Relaxed structures from a DFT study of CH3 on Se's site in free-standing monolayer 2H-WSe2

They can include metastable forms and reference structures, such as a clean host or a free molecule. Learned potentials proposed many of the starting structures, and made any amorphous part.

A slab (CH3Se71W36, net moment 1 μB), relaxed in r2SCAN+rVV10:
111
Lattice="19.7951 0 0 -9.8975 17.143 0 0 0 19" pbc="T T F"
Se -0.074 1.947 7.488
Se 3.306 1.886 7.622
Se 6.607 1.892 7.642
Se 16.473 1.92 7.635
Se -1.674 4.774 7.635
Se 1.641 4.766 7.607
Se 4.945 4.752 7.644
Se 14.832 4.77 7.647
Se 0.002 7.621 7.641
Se -6.583 13.332 7.642
Se 9.904 13.341 7.644
Se -4.867 16.143 7.564
Se -8.228 16.194 7.622
Se 4.948 16.188 7.641
Se 8.239 16.196 7.607
Se 9.9 1.902 7.652
Se 13.189 1.907 7.652
Se 8.244 4.758 7.658
Se 11.54 4.765 7.658
Se -3.305 7.624 7.652
Se 3.303 7.606 7.656
Se 6.598 7.616 7.658
Se 9.893 7.621 7.659
Se 13.19 7.624 7.658
Se -4.945 10.475 7.652
Se -1.637 10.469 7.651
Se 1.662 10.469 7.654
Se 4.958 10.471 7.659
Se 8.25 10.478 7.659
Se 11.548 10.482 7.658
Se -3.276 13.315 7.651
Se 0.019 13.322 7.65
Se 3.312 13.326 7.654
Se 6.611 13.336 7.656
Se -1.622 16.18 7.651
Se 1.662 16.184 7.651
W -0.052 0.11 9.246
H 1.587 0.989 9.198
W 1.528 2.847 9.246
W 13.205 -0.001 9.314
W 16.505 0.005 9.292
W -1.626 2.843 9.277
W 4.951 2.845 9.296
W 8.246 2.845 9.316
W 11.544 2.858 9.32
W 14.837 2.869 9.312
W 0 5.704 9.292
W 3.278 5.682 9.306
W 6.589 5.707 9.318
W 9.892 5.716 9.323
W 13.192 5.717 9.322
W 16.481 5.717 9.312
W -4.951 8.574 9.32
W -1.645 8.565 9.314
W 1.652 8.56 9.315
W 4.95 8.563 9.323
W 8.247 8.572 9.325
W 11.543 8.576 9.323
W -6.589 11.436 9.316
W -3.286 11.415 9.317
W 0.012 11.42 9.318
W 3.31 11.422 9.321
W 6.606 11.432 9.323
W 9.899 11.44 9.318
W -8.237 14.29 9.296
W -4.924 14.297 9.304
W -1.628 14.273 9.314
W 1.663 14.28 9.318
W 4.96 14.289 9.315
W 8.265 14.32 9.306
W -6.433 17.048 9.278
W -3.296 17.116 9.304
W 0.018 17.139 9.317
C 0.043 1.88 10.496
Se 3.252 1.885 10.919
H -0.885 2.416 10.944
Se -8.255 16.241 10.919
Se 6.586 1.889 10.97
Se 9.896 1.9 10.983
Se 13.196 1.904 10.98
Se 16.494 1.902 10.954
Se 1.612 4.696 10.964
Se 4.931 4.735 10.97
Se -1.648 4.765 10.954
Se 8.238 4.752 10.982
Se 11.541 4.762 10.986
Se 14.842 4.765 10.986
Se -3.299 7.62 10.98
Se 0.003 7.599 10.972
Se 3.293 7.589 10.976
Se 6.595 7.61 10.988
Se 9.895 7.621 10.99
Se 13.194 7.624 10.986
Se -4.945 10.48 10.983
Se -1.638 10.466 10.983
Se 1.659 10.464 10.983
Se 4.956 10.472 10.988
Se 8.254 10.484 10.988
Se 11.55 10.49 10.982
Se -3.285 13.323 10.973
Se 0.015 13.324 10.984
Se 3.315 13.332 10.983
Se -6.591 13.352 10.97
Se 6.621 13.354 10.976
Se 9.911 13.362 10.97
Se -4.892 16.158 11.027
Se -1.634 16.183 10.973
Se 1.664 16.186 10.983
Se 4.967 16.197 10.972
Se 8.286 16.255 10.964
H 0.397 1.676 11.512

A slab (CH3Se71W36, charge +1), relaxed in HSE06:
111
Lattice="19.7233 0 0 -9.8616 17.0809 0 0 0 19" pbc="T T F"
Se -0.03 1.916 7.504
Se 3.32 1.914 7.59
Se 6.584 1.902 7.635
Se 9.865 1.901 7.646
Se 13.149 1.899 7.644
Se 16.435 1.905 7.631
Se -1.652 4.743 7.63
Se 8.221 4.749 7.649
Se 14.791 4.745 7.641
Se 1.64 4.754 7.61
Se 4.936 4.757 7.636
Se -3.289 7.59 7.644
Se 0 7.598 7.635
Se 3.289 7.589 7.647
Se -4.931 10.434 7.646
Se -1.643 10.438 7.646
Se 1.647 10.438 7.647
Se 11.503 10.434 7.649
Se -6.572 13.274 7.635
Se -3.285 13.281 7.643
Se 0.002 13.284 7.645
Se 3.289 13.283 7.647
Se 6.578 13.285 7.646
Se 9.854 13.273 7.636
Se -8.213 16.096 7.591
Se -4.915 16.123 7.615
Se -1.639 16.132 7.643
Se 1.644 16.132 7.646
Se 4.926 16.129 7.635
Se 8.211 16.13 7.61
Se 11.505 4.747 7.65
Se 6.576 7.595 7.651
Se 9.861 7.591 7.653
Se 13.147 7.59 7.65
Se 4.933 10.437 7.653
Se 8.215 10.435 7.651
W -0.017 0.057 9.241
H 1.66 0.94 9.185
W 1.585 2.834 9.241
W 6.567 0.002 9.296
W 9.862 0.003 9.306
W 13.154 0.001 9.304
W 16.444 0.001 9.283
W -1.593 2.818 9.271
W 8.218 2.847 9.307
W 11.507 2.847 9.309
W 14.798 2.849 9.302
W 4.934 2.857 9.288
W 0.002 5.687 9.284
W 3.275 5.675 9.297
W 6.572 5.695 9.309
W 9.862 5.694 9.314
W 13.153 5.691 9.311
W 16.436 5.687 9.302
W -4.931 8.538 9.309
W -1.643 8.536 9.304
W 1.642 8.535 9.305
W 4.93 8.537 9.313
W 8.218 8.54 9.316
W 11.505 8.539 9.314
W -6.574 11.386 9.306
W -3.289 11.384 9.306
W 0.001 11.386 9.308
W 3.289 11.387 9.311
W 6.578 11.39 9.313
W 9.859 11.387 9.309
W -4.935 14.24 9.295
W -1.644 14.234 9.304
W 1.645 14.234 9.307
W 4.935 14.238 9.304
W 11.499 14.226 9.287
W 8.229 14.253 9.296
W -6.554 17.071 9.267
C 0.095 1.843 10.473
Se 3.266 1.912 10.936
Se 16.452 1.889 10.941
H -0.841 2.378 10.921
Se -1.629 4.735 10.942
Se 1.614 4.691 10.946
Se -8.239 16.144 10.935
Se 8.252 16.183 10.944
Se 6.564 1.899 10.959
Se 9.861 1.898 10.97
Se 13.155 1.897 10.966
Se 4.922 4.741 10.962
Se 8.215 4.743 10.972
Se 11.508 4.743 10.973
Se 14.799 4.74 10.97
Se -3.284 7.586 10.967
Se 0.001 7.579 10.961
Se 3.279 7.574 10.965
Se 6.572 7.59 10.976
Se 9.862 7.591 10.977
Se 13.151 7.589 10.973
Se -4.931 10.438 10.97
Se -1.644 10.435 10.967
Se 1.644 10.434 10.969
Se 4.931 10.439 10.974
Se 8.219 10.441 10.976
Se 11.505 10.441 10.972
Se -6.58 13.293 10.959
Se -3.293 13.288 10.962
Se 0 13.286 10.968
Se 3.292 13.288 10.969
Se 6.586 13.302 10.965
Se 9.862 13.294 10.961
Se -4.939 16.137 10.957
Se -1.649 16.135 10.962
Se 1.646 16.134 10.967
Se 4.943 16.137 10.96
H 0.431 1.65 11.496

A slab (CH3Se71W36, charge +1), relaxed in HSE06:
111
Lattice="19.7233 0 0 -9.8616 17.0809 0 0 0 19" pbc="T T F"
Se 0 1.909 7.507
Se 6.57 1.901 7.548
Se 9.862 1.9 7.542
Se 13.154 1.9 7.546
Se 4.929 4.743 7.55
Se 8.218 4.746 7.546
Se 11.507 4.746 7.545
Se 14.795 4.744 7.548
Se -3.287 7.585 7.548
Se 0.001 7.582 7.548
Se 3.289 7.584 7.55
Se 6.576 7.589 7.546
Se 9.863 7.592 7.544
Se 13.149 7.59 7.546
Se -4.934 10.437 7.543
Se -1.644 10.433 7.543
Se 1.645 10.433 7.542
Se 4.935 10.436 7.543
Se 8.22 10.438 7.544
Se 11.504 10.439 7.544
Se -6.581 13.289 7.544
Se -3.29 13.283 7.541
Se 0 13.283 7.539
Se 3.29 13.283 7.539
Se 6.582 13.288 7.542
Se 9.862 13.287 7.543
Se -4.933 16.132 7.541
Se -1.645 16.133 7.541
Se 1.645 16.133 7.539
Se 4.934 16.131 7.539
Se 8.234 16.144 7.549
Se 3.277 1.906 7.555
Se 16.447 1.905 7.552
Se -1.645 4.723 7.566
Se 1.645 4.722 7.568
Se -8.232 16.146 7.55
W 3.286 0.001 9.205
W 6.572 -0.001 9.205
W 9.862 0.001 9.202
W 13.152 -0.002 9.202
W 16.439 0 9.202
W 0 0.062 9.203
W -1.615 2.809 9.218
W 1.614 2.809 9.22
W 8.219 2.848 9.206
W 11.506 2.848 9.205
W 4.929 2.851 9.216
W 14.796 2.85 9.213
W -0.001 5.686 9.216
W 3.292 5.688 9.218
W 6.574 5.692 9.211
W 9.863 5.695 9.207
W 13.151 5.692 9.209
W 16.431 5.689 9.216
W -4.932 8.54 9.207
W -1.643 8.535 9.208
W 1.644 8.535 9.208
W 4.933 8.539 9.208
W 8.22 8.54 9.207
W 11.505 8.541 9.207
W -6.577 11.39 9.205
W -3.289 11.385 9.203
W 0.001 11.384 9.202
W 3.29 11.385 9.202
W 6.578 11.389 9.204
W 9.862 11.39 9.206
W -4.934 14.235 9.203
W -1.644 14.233 9.201
W 1.645 14.233 9.2
W 4.935 14.234 9.201
W 8.226 14.24 9.207
W 11.497 14.241 9.208
C -0.002 1.801 10.595
Se 3.302 1.881 10.874
Se 6.58 1.894 10.869
Se 9.863 1.896 10.866
Se 13.145 1.894 10.866
Se 16.421 1.88 10.872
Se 4.938 4.746 10.88
Se 8.221 4.744 10.87
Se 11.505 4.744 10.869
Se 14.787 4.745 10.878
Se -1.646 4.751 10.873
Se 1.644 4.751 10.874
Se -3.289 7.595 10.872
Se 0 7.594 10.873
Se 3.29 7.596 10.872
Se 6.578 7.593 10.87
Se 9.863 7.592 10.87
Se 13.148 7.593 10.869
Se -4.932 10.441 10.867
Se -1.643 10.439 10.865
Se 1.645 10.439 10.865
Se 4.934 10.44 10.866
Se 8.219 10.439 10.868
Se 11.505 10.44 10.868
Se -6.578 13.289 10.866
Se -3.287 13.284 10.863
Se 0.001 13.284 10.862
Se 3.289 13.285 10.862
Se 6.578 13.289 10.865
Se 9.862 13.286 10.87
Se -8.227 16.148 10.864
Se -4.93 16.128 10.867
Se -1.643 16.13 10.863
Se 1.644 16.13 10.862
Se 4.931 16.128 10.864
Se 8.227 16.146 10.862
H -0.872 2.461 10.958
H 0.865 2.464 10.96
H -0.004 1.176 11.493

A slab (CH3Se71W36, net moment 1 μB), relaxed in HSE06:
111
Lattice="19.7233 0 0 -9.8616 17.0809 0 0 0 19" pbc="T T F"
Se -0.006 1.901 7.441
Se 6.558 1.898 7.449
Se 9.848 1.896 7.43
Se 13.126 1.893 7.41
Se 16.385 1.875 7.361
Se 8.206 4.743 7.438
Se 11.491 4.746 7.418
Se -1.647 4.793 7.356
Se 14.78 4.752 7.4
Se -3.291 7.606 7.408
Se 0.011 7.585 7.431
Se 3.288 7.577 7.448
Se 6.569 7.588 7.444
Se 9.852 7.594 7.43
Se 13.141 7.6 7.415
Se -4.931 10.443 7.422
Se -1.637 10.44 7.425
Se 1.651 10.435 7.438
Se 4.935 10.439 7.446
Se 8.215 10.443 7.441
Se 11.5 10.444 7.43
Se -6.572 13.289 7.433
Se -3.284 13.287 7.431
Se 0.005 13.284 7.433
Se 3.295 13.284 7.441
Se 9.859 13.293 7.443
Se -4.932 16.136 7.443
Se -1.646 16.132 7.436
Se 1.644 16.128 7.431
Se 4.942 16.127 7.436
Se 3.255 1.904 7.482
Se 1.653 4.694 7.473
Se 4.924 4.735 7.453
Se 6.588 13.297 7.451
Se -8.223 16.147 7.471
Se 8.265 16.159 7.474
W 18.013 2.885 8.955
W 9.863 -0.001 9.093
W 13.15 0.004 9.085
W 16.447 0.013 9.091
W 4.927 2.847 9.124
W 8.213 2.845 9.1
W 11.498 2.848 9.082
W 14.779 2.847 9.054
W -3.287 5.7 9.055
W -0.003 5.677 9.084
W 3.29 5.683 9.119
W 6.57 5.691 9.108
W 9.857 5.695 9.09
W 13.142 5.698 9.07
W -4.932 8.541 9.077
W -1.646 8.537 9.08
W 1.643 8.537 9.1
W 4.93 8.539 9.107
W 8.216 8.541 9.1
W 11.503 8.542 9.086
W -6.571 11.385 9.089
W -3.284 11.384 9.086
W 0.003 11.385 9.093
W 3.289 11.387 9.103
W 6.578 11.393 9.106
W 9.862 11.39 9.1
W -8.213 14.222 9.103
W -4.926 14.232 9.098
W -1.64 14.231 9.094
W 1.647 14.234 9.096
W 4.935 14.238 9.104
W 8.232 14.247 9.116
W -6.565 17.069 9.122
W -3.286 17.077 9.105
W 0.046 0.063 9.16
W 1.594 2.799 9.158
Se 13.153 1.908 10.737
Se 16.448 1.927 10.709
Se -1.652 4.702 10.71
Se 11.509 4.746 10.742
Se 14.793 4.746 10.716
Se -3.29 7.58 10.734
Se -0.012 7.58 10.746
Se 13.15 7.588 10.739
Se -4.927 10.43 10.746
Se -1.644 10.43 10.748
C 0.216 1.59 10.803
Se 3.295 1.884 10.786
Se 6.582 1.892 10.77
Se 9.866 1.898 10.753
H 0.516 2.688 10.811
Se 4.935 4.745 10.782
Se 8.223 4.744 10.76
Se 1.631 4.761 10.776
Se 3.283 7.595 10.769
Se 6.576 7.593 10.766
Se 9.865 7.591 10.753
Se 1.641 10.436 10.76
Se 4.933 10.441 10.766
Se 8.221 10.439 10.763
Se 11.51 10.435 10.752
Se -6.563 13.271 10.758
Se -3.281 13.276 10.754
Se 0.003 13.282 10.756
Se 3.289 13.289 10.763
Se 6.579 13.295 10.769
Se 9.867 13.281 10.771
Se -8.19 16.091 10.774
Se -4.915 16.119 10.773
Se -1.635 16.127 10.759
Se 1.65 16.136 10.752
Se 4.937 16.147 10.752
Se 8.23 16.163 10.771
H -0.792 1.763 11.18
H 0.802 1.21 11.644

A slab (CH3Se71W36, net moment 1 μB), relaxed in HSE06:
111
Lattice="19.7233 0 0 -9.8616 17.0809 0 0 0 19" pbc="T T F"
Se 0.016 1.932 7.526
Se 3.372 1.856 7.549
Se 6.597 1.889 7.645
Se 9.87 1.893 7.64
Se 13.145 1.9 7.631
Se 16.418 1.901 7.589
Se 1.643 4.71 7.645
Se 4.938 4.731 7.633
Se 8.221 4.742 7.64
Se 11.493 4.748 7.642
Se -1.722 4.787 7.584
Se 14.76 4.757 7.632
Se -3.309 7.611 7.642
Se -0.011 7.59 7.62
Se 3.283 7.579 7.633
Se 6.572 7.588 7.645
Se 9.856 7.597 7.646
Se 13.135 7.603 7.646
Se -4.94 10.447 7.648
Se -1.647 10.433 7.645
Se 1.643 10.426 7.644
Se 4.933 10.435 7.639
Se 8.218 10.443 7.642
Se 11.501 10.447 7.647
Se -6.575 13.291 7.641
Se -3.278 13.274 7.643
Se 0.006 13.275 7.641
Se 3.291 13.278 7.637
Se 6.581 13.291 7.632
Se 9.867 13.295 7.635
Se -8.204 16.144 7.618
Se -4.903 16.109 7.632
Se -1.628 16.121 7.639
Se 1.649 16.125 7.637
Se 4.931 16.13 7.622
Se 8.233 16.151 7.608
W 0.017 0.083 9.242
W 1.778 2.683 9.248
W 18.062 2.857 9.244
W 3.317 0.006 9.279
W 13.157 0 9.291
W 16.444 0.019 9.266
W 4.927 2.821 9.295
W 8.233 2.845 9.303
W 11.508 2.847 9.3
W 14.796 2.851 9.283
H -0.106 3.862 9.259
W -0.072 5.704 9.283
W 3.302 5.681 9.287
W 6.574 5.681 9.301
W 9.854 5.696 9.306
W 13.131 5.701 9.303
W 16.399 5.705 9.294
W -1.646 8.532 9.303
W 1.633 8.516 9.298
W 4.922 8.536 9.3
W 8.213 8.545 9.305
W 11.496 8.549 9.309
W 14.778 8.551 9.31
W -6.581 11.399 9.309
W -3.288 11.383 9.308
W 0 11.378 9.304
W 3.291 11.381 9.3
W 6.575 11.394 9.299
W 9.858 11.4 9.303
W -4.922 14.224 9.301
W -1.634 14.226 9.304
W 1.651 14.228 9.3
W 4.938 14.237 9.291
W -8.218 14.259 9.294
W 8.227 14.256 9.284
W -3.27 17.066 9.299
W 0.01 17.075 9.301
C -0.147 1.861 10.458
Se 16.462 1.904 10.936
H 0.685 2.541 10.856
Se 1.641 4.695 10.904
Se 4.953 16.143 10.942
Se -8.239 16.195 10.932
Se 8.254 16.189 10.919
Se 3.336 1.842 11.006
Se 6.588 1.889 10.955
Se 9.873 1.892 10.964
Se 13.163 1.898 10.953
Se -1.7 4.73 10.97
Se 4.927 4.728 10.956
Se 8.216 4.741 10.968
Se 11.497 4.743 10.966
Se 14.771 4.741 10.956
Se -3.301 7.596 10.965
Se -0.008 7.573 10.97
Se 3.28 7.57 10.957
Se 6.567 7.586 10.96
Se 9.853 7.596 10.969
Se 13.137 7.597 10.971
Se -4.939 10.448 10.971
Se -1.643 10.429 10.966
Se 1.646 10.422 10.958
Se 4.933 10.436 10.961
Se 8.214 10.449 10.964
Se 11.496 10.451 10.969
Se -6.584 13.306 10.963
Se -3.281 13.28 10.967
Se 0.01 13.277 10.964
Se 3.298 13.284 10.958
Se 6.587 13.305 10.952
Se 9.86 13.312 10.954
Se -4.921 16.12 10.954
Se -1.631 16.124 10.966
Se 1.659 16.129 10.959
H -0.45 1.594 11.474

A slab (CH3Se71W36, charge -1), relaxed in r2SCAN+rVV10:
111
Lattice="19.7951 0 0 -9.8975 17.143 0 0 0 19" pbc="T T F"
Se -0.009 1.868 7.257
Se 13.183 1.899 7.337
Se 16.479 1.899 7.3
Se -1.667 4.798 7.255
Se 14.831 4.767 7.321
Se -3.305 7.629 7.327
Se 0.01 7.617 7.333
Se 13.187 7.625 7.342
Se -4.95 10.48 7.346
Se -1.645 10.483 7.343
Se 6.58 1.9 7.376
Se 9.886 1.903 7.364
Se 1.652 4.682 7.407
Se 4.942 4.749 7.384
Se 8.234 4.755 7.377
Se 11.532 4.759 7.351
Se 3.294 7.592 7.373
Se 6.59 7.611 7.378
Se 9.886 7.617 7.363
Se 1.658 10.476 7.36
Se 4.951 10.472 7.373
Se 8.243 10.477 7.373
Se 11.54 10.48 7.361
Se -6.595 13.34 7.363
Se -3.3 13.342 7.36
Se 0.005 13.337 7.358
Se 3.309 13.336 7.369
Se 6.612 13.347 7.383
Se 9.893 13.338 7.368
Se -8.265 16.216 7.428
Se -4.96 16.206 7.377
Se -1.655 16.195 7.371
Se 1.652 16.189 7.36
Se 4.967 16.192 7.359
Se 8.299 16.218 7.413
Se 3.214 1.937 7.472
W -1.602 2.902 8.852
W 6.594 -0.001 9.044
W 9.902 0 9.028
W 13.206 0.004 9.016
W 16.507 0.022 9.015
W 8.241 2.846 9.039
W 11.549 2.853 9.016
W 14.84 2.864 8.977
W -3.295 5.71 8.973
W -0.042 5.703 8.98
W 6.588 5.707 9.046
W 9.894 5.712 9.027
W 13.193 5.717 9
W -4.948 8.569 9.003
W -1.649 8.568 8.995
W 1.643 8.565 9.019
W 4.938 8.565 9.038
W 8.244 8.57 9.035
W 11.544 8.57 9.019
W -6.592 11.425 9.019
W -3.297 11.426 9.012
W 0.001 11.428 9.017
W 3.301 11.429 9.032
W 6.597 11.432 9.039
W 9.897 11.432 9.033
W -4.944 14.291 9.032
W -1.645 14.284 9.026
W 1.653 14.286 9.026
W 4.953 14.298 9.035
W 11.547 14.258 9.038
W 0.047 0.136 9.117
W 1.415 2.766 9.113
W 4.966 2.866 9.06
W 3.312 5.698 9.051
W 8.269 14.287 9.052
W -6.591 17.124 9.07
Se 16.568 1.963 10.606
Se -1.638 4.7 10.637
Se 14.855 4.761 10.645
Se 3.264 1.918 10.702
Se 6.604 1.895 10.722
Se 9.908 1.904 10.692
Se 13.219 1.914 10.672
Se 1.595 4.763 10.696
Se 4.945 4.76 10.725
Se 8.252 4.758 10.699
Se 11.556 4.76 10.678
Se -3.292 7.599 10.656
Se -0.018 7.596 10.66
Se 3.279 7.613 10.7
Se 6.593 7.619 10.702
Se 9.901 7.616 10.691
Se 13.203 7.613 10.672
Se -4.941 10.464 10.676
Se -1.65 10.463 10.671
Se 1.643 10.471 10.686
Se 4.944 10.475 10.7
Se 8.248 10.475 10.699
Se 11.553 10.47 10.686
Se -6.584 13.316 10.694
Se -3.293 13.323 10.686
Se 0.004 13.328 10.688
Se 3.301 13.338 10.695
Se 6.6 13.343 10.702
Se 9.902 13.324 10.714
Se -8.223 16.138 10.707
Se -4.935 16.18 10.721
Se -1.64 16.185 10.694
Se 1.662 16.195 10.686
Se 4.965 16.216 10.686
Se 8.26 16.222 10.7
C 0.243 1.5 10.917
H 0.547 2.581 10.941
H -0.785 1.638 11.248
H 0.826 1.074 11.745

A slab (CH3Se71W36, charge -1), relaxed in r2SCAN+rVV10:
111
Lattice="19.7951 0 0 -9.8975 17.143 0 0 0 19" pbc="T T F"
Se 0.002 1.832 7.121
Se -1.658 4.738 7.149
Se 1.661 4.742 7.145
Se 3.264 1.913 7.215
Se 6.596 1.899 7.189
Se 9.899 1.904 7.197
Se 13.202 1.899 7.19
Se 16.536 1.914 7.219
Se 4.95 4.76 7.186
Se 8.248 4.759 7.198
Se 11.55 4.759 7.198
Se 14.848 4.76 7.187
Se -3.3 7.609 7.185
Se 0.001 7.628 7.159
Se 3.302 7.61 7.183
Se 6.6 7.62 7.195
Se 9.899 7.618 7.199
Se 13.198 7.619 7.195
Se -4.95 10.476 7.197
Se -1.652 10.482 7.185
Se 1.654 10.482 7.184
Se 4.952 10.477 7.196
Se 8.25 10.48 7.207
Se 11.547 10.48 7.208
Se -6.604 13.344 7.216
Se -3.305 13.341 7.201
Se 0.001 13.339 7.192
Se 3.307 13.341 7.2
Se 6.605 13.344 7.215
Se 9.899 13.338 7.214
Se -4.969 16.2 7.21
Se -1.654 16.193 7.2
Se 1.656 16.193 7.2
Se 4.97 16.2 7.209
Se -8.291 16.223 7.285
Se 8.293 16.222 7.285
W -1.493 2.884 8.8
W 1.501 2.887 8.794
W 4.956 2.868 8.846
W 14.842 2.868 8.848
W -3.285 5.698 8.846
W 0.002 5.708 8.805
W 3.287 5.698 8.844
W -1.646 8.567 8.839
W 1.648 8.567 8.838
W 0.001 11.429 8.85
W 3.297 0.005 8.89
W 6.592 0.002 8.865
W 9.898 0.001 8.861
W 13.204 0.002 8.865
W 16.5 0.004 8.89
W 8.243 2.851 8.86
W 11.554 2.851 8.86
W 6.593 5.714 8.856
W 9.899 5.712 8.861
W 13.205 5.714 8.857
W -4.941 8.565 8.856
W 4.943 8.566 8.855
W 8.247 8.568 8.864
W 11.55 8.568 8.864
W -6.592 11.426 8.869
W -3.298 11.428 8.858
W 3.299 11.428 8.857
W 6.594 11.426 8.868
W 9.898 11.43 8.876
W -4.946 14.294 8.874
W -1.648 14.286 8.861
W 1.65 14.286 8.861
W 4.948 14.294 8.873
W 8.257 14.265 8.893
W 11.539 14.266 8.894
W 0 0.125 9.019
Se 6.586 1.909 10.527
Se 9.898 1.906 10.524
Se 13.211 1.908 10.528
Se 3.238 1.958 10.474
Se 16.56 1.956 10.476
Se -1.583 4.727 10.509
Se 1.586 4.725 10.507
Se 4.936 4.761 10.515
Se 8.243 4.76 10.521
Se 11.553 4.76 10.522
Se 14.861 4.76 10.516
Se -3.28 7.601 10.51
Se 0.001 7.6 10.489
Se 3.283 7.601 10.509
Se 6.591 7.615 10.523
Se 9.898 7.614 10.527
Se 13.206 7.615 10.524
Se -4.938 10.467 10.525
Se -1.644 10.466 10.511
Se 1.646 10.466 10.511
Se 4.94 10.467 10.524
Se 8.244 10.469 10.532
Se 11.553 10.469 10.532
Se -6.586 13.324 10.541
Se -3.293 13.331 10.528
Se 0.001 13.328 10.522
Se 3.295 13.331 10.527
Se 6.587 13.324 10.54
Se -4.944 16.201 10.544
Se -1.649 16.192 10.525
Se 1.651 16.192 10.524
Se 4.945 16.2 10.544
Se 9.898 13.319 10.561
Se -8.219 16.165 10.559
Se 8.219 16.162 10.558
C -0.002 1.26 11.024
H -0.843 1.944 11.144
H 0.861 1.912 11.154
H -0.02 0.572 11.879

A slab (CH3Se71W36, charge -1), relaxed in r2SCAN+rVV10:
111
Lattice="19.7951 0 0 -9.8975 17.143 0 0 0 19" pbc="T T F"
Se -0.093 1.959 7.5
Se -4.851 16.134 7.465
Se 1.638 4.766 7.622
Se 8.239 16.199 7.622
Se 3.288 1.847 7.667
Se 6.596 1.878 7.66
Se 9.897 1.9 7.668
Se 13.183 1.906 7.671
Se 16.463 1.923 7.655
Se 4.939 4.736 7.661
Se 8.234 4.748 7.681
Se -1.682 4.781 7.655
Se 11.533 4.767 7.678
Se 14.825 4.774 7.665
Se -3.307 7.63 7.671
Se 0.001 7.622 7.66
Se 3.303 7.6 7.677
Se 6.596 7.613 7.679
Se 9.89 7.624 7.679
Se 13.186 7.63 7.678
Se -4.945 10.48 7.668
Se -1.636 10.472 7.668
Se 1.663 10.469 7.675
Se 4.959 10.471 7.679
Se 8.253 10.482 7.679
Se 11.553 10.496 7.681
Se -6.576 13.349 7.66
Se -3.288 13.328 7.688
Se 0.019 13.323 7.665
Se 3.313 13.326 7.674
Se 6.617 13.34 7.677
Se 9.916 13.355 7.661
Se -8.203 16.229 7.667
Se -1.639 16.185 7.688
Se 1.661 16.181 7.668
Se 4.947 16.189 7.66
H 1.529 1.022 9.217
W 9.926 0.002 9.336
W 16.503 0.006 9.31
W -0.064 0.131 9.263
W -1.636 2.85 9.295
W 1.504 2.848 9.263
W 4.937 2.833 9.315
W 8.247 2.831 9.335
W 11.539 2.857 9.339
W 14.828 2.873 9.331
W -0.001 5.706 9.31
W 3.277 5.673 9.324
W 6.579 5.702 9.337
W 9.884 5.716 9.342
W 13.187 5.72 9.34
W 16.473 5.723 9.331
W -4.953 8.579 9.339
W -1.643 8.569 9.333
W 1.652 8.558 9.333
W 4.949 8.562 9.342
W 8.245 8.573 9.344
W 11.539 8.583 9.342
W -6.576 11.443 9.335
W -3.287 11.404 9.336
W 0.014 11.424 9.337
W 3.312 11.421 9.34
W 6.607 11.433 9.342
W 9.899 11.452 9.337
W -8.233 14.308 9.315
W -1.618 14.268 9.334
W 1.661 14.277 9.337
W 4.962 14.291 9.333
W 8.273 14.327 9.324
W -4.929 14.393 9.323
W -6.306 16.975 9.3
W -3.382 17.073 9.323
W 3.305 17.14 9.333
C 0.02 1.894 10.523
Se 3.234 1.85 10.913
Se -8.233 16.275 10.913
Se 6.576 1.876 10.99
Se 9.893 1.898 11.006
Se 13.19 1.904 10.998
Se 16.484 1.905 10.972
H -0.905 2.429 10.97
Se 1.609 4.693 10.984
Se 4.925 4.719 10.991
Se 8.228 4.742 10.996
Se -1.655 4.773 10.972
Se 11.535 4.763 11.004
Se 14.835 4.769 11.004
Se -3.301 7.626 10.998
Se 0.003 7.6 10.99
Se 3.292 7.583 10.992
Se 6.593 7.607 11.005
Se 9.891 7.623 11.008
Se 13.19 7.63 11.004
Se -4.945 10.484 11.006
Se -1.636 10.468 11.003
Se 1.66 10.463 11
Se 4.958 10.471 11.006
Se 8.256 10.488 11.005
Se 11.555 10.504 10.996
Se -3.297 13.335 10.975
Se 0.016 13.325 11.007
Se 3.316 13.331 11
Se -6.584 13.368 10.99
Se 6.626 13.358 10.992
Se 9.923 13.376 10.991
Se -1.65 16.188 10.974
Se 1.664 16.183 11.003
Se 4.967 16.199 10.99
Se 8.287 16.261 10.984
Se -4.877 16.149 11.165
H 0.38 1.685 11.535
